Relaxed structures from a DFT study of gaseous ZrCp(NMe2)3; name: (cyclopentadienyl)tris(dimethylamido)zirconium

They can include metastable forms and fragments. An ion may have rearranged or come apart. Learned potentials proposed many of the starting structures.

The neutral form of ZrCp(NMe2)3 (11 C, 23 H, 3 N and 1 Zr atoms, singlet), relaxed in ωB97X-D3(BJ):
38
pbc="F F F"
Zr -0.183 0.134 0.106
C -1 2.508 0.602
C -0.881 1.855 1.86
C -1.842 0.819 1.909
C -2.537 0.812 0.673
C -2.025 1.867 -0.128
H -0.396 3.347 0.254
H -0.174 2.105 2.65
H -1.994 0.124 2.735
H -3.338 0.129 0.388
H -2.352 2.117 -1.137
C 2.625 0.049 -0.471
N 1.703 0.912 0.256
C 2.376 2.076 0.78
H 3.082 0.567 -1.338
H 3.446 -0.312 0.179
H 2.105 -0.842 -0.865
H 2.827 2.689 -0.027
H 3.197 1.796 1.47
H 1.68 2.717 1.338
C -0.804 -1.563 -2.498
N -0.415 -0.309 -1.895
C -0.274 0.755 -2.865
H -1.789 -1.499 -3.008
H -0.069 -1.898 -3.258
H -0.87 -2.354 -1.735
H 0.473 0.506 -3.645
H -1.227 0.987 -3.385
H 0.07 1.683 -2.376
C 0.987 -2.227 1.823
N -0.094 -1.699 1.019
C -1.289 -2.511 1.101
H 1.287 -3.241 1.49
H 0.707 -2.304 2.893
H 1.871 -1.574 1.756
H -1.113 -3.539 0.725
H -1.669 -2.598 2.14
H -2.099 -2.082 0.487

The cation of ZrCp(NMe2)3 (11 C, 23 H, 3 N and 1 Zr atoms, charge +1, doublet), relaxed in ωB97X-D3(BJ):
38
pbc="F F F"
Zr -0.116 0.127 0.277
C -1.141 2.427 0.538
C -1.02 1.843 1.824
C -1.893 0.719 1.886
C -2.531 0.599 0.63
C -2.06 1.651 -0.208
H -0.608 3.307 0.179
H -0.388 2.201 2.637
H -2.041 0.07 2.749
H -3.273 -0.152 0.356
H -2.391 1.853 -1.227
C 2.54 0.176 -0.351
N 1.628 1.099 0.318
C 2.273 2.329 0.732
H 2.952 0.606 -1.282
H 3.381 -0.128 0.296
H 2.017 -0.764 -0.64
H 2.678 2.882 -0.135
H 3.112 2.124 1.42
H 1.559 2.98 1.253
C -1.289 -1.325 -2.435
N -0.456 -0.263 -1.934
C 0.128 0.586 -2.941
H -2.16 -0.897 -2.966
H -0.73 -1.934 -3.167
H -1.638 -1.969 -1.618
H 0.847 0 -3.544
H -0.649 0.955 -3.634
H 0.651 1.433 -2.478
C 1.236 -2.288 1.712
N 0.052 -1.734 1.064
C -1.097 -2.616 1.222
H 1.546 -3.237 1.238
H 1.04 -2.494 2.78
H 2.08 -1.586 1.661
H -0.914 -3.597 0.748
H -1.327 -2.796 2.288
H -1.997 -2.186 0.756

The anion of ZrCp(NMe2)3 (11 C, 23 H, 3 N and 1 Zr atoms, charge -1, doublet), relaxed in ωB97X-D3(BJ):
38
pbc="F F F"
Zr -0.172 0.221 0.095
C -1.257 2.291 0.919
C -1.352 1.402 2.033
C -2.252 0.362 1.701
C -2.725 0.574 0.387
C -2.101 1.764 -0.105
H -0.704 3.231 0.887
H -0.799 1.489 2.97
H -2.486 -0.496 2.333
H -3.426 -0.059 -0.158
H -2.254 2.198 -1.095
C 2.881 -0.292 -0.403
N 1.914 0.689 0.022
C 2.535 1.967 0.234
H 3.37 -0.022 -1.37
H 3.707 -0.429 0.337
H 2.393 -1.271 -0.538
H 3.017 2.377 -0.688
H 3.341 1.934 1.007
H 1.791 2.709 0.57
C -1.475 -0.951 -2.583
N -0.425 -0.175 -1.989
C 0.102 0.788 -2.922
H -2.353 -0.332 -2.899
H -1.138 -1.495 -3.498
H -1.85 -1.706 -1.873
H 0.523 0.308 -3.837
H -0.665 1.518 -3.283
H 0.918 1.367 -2.455
C 0.973 -1.622 2.349
N 0.141 -1.601 1.175
C -0.757 -2.719 1.158
H 1.586 -2.551 2.424
H 0.386 -1.563 3.301
H 1.671 -0.768 2.337
H -0.222 -3.699 1.148
H -1.438 -2.751 2.046
H -1.398 -2.687 0.261
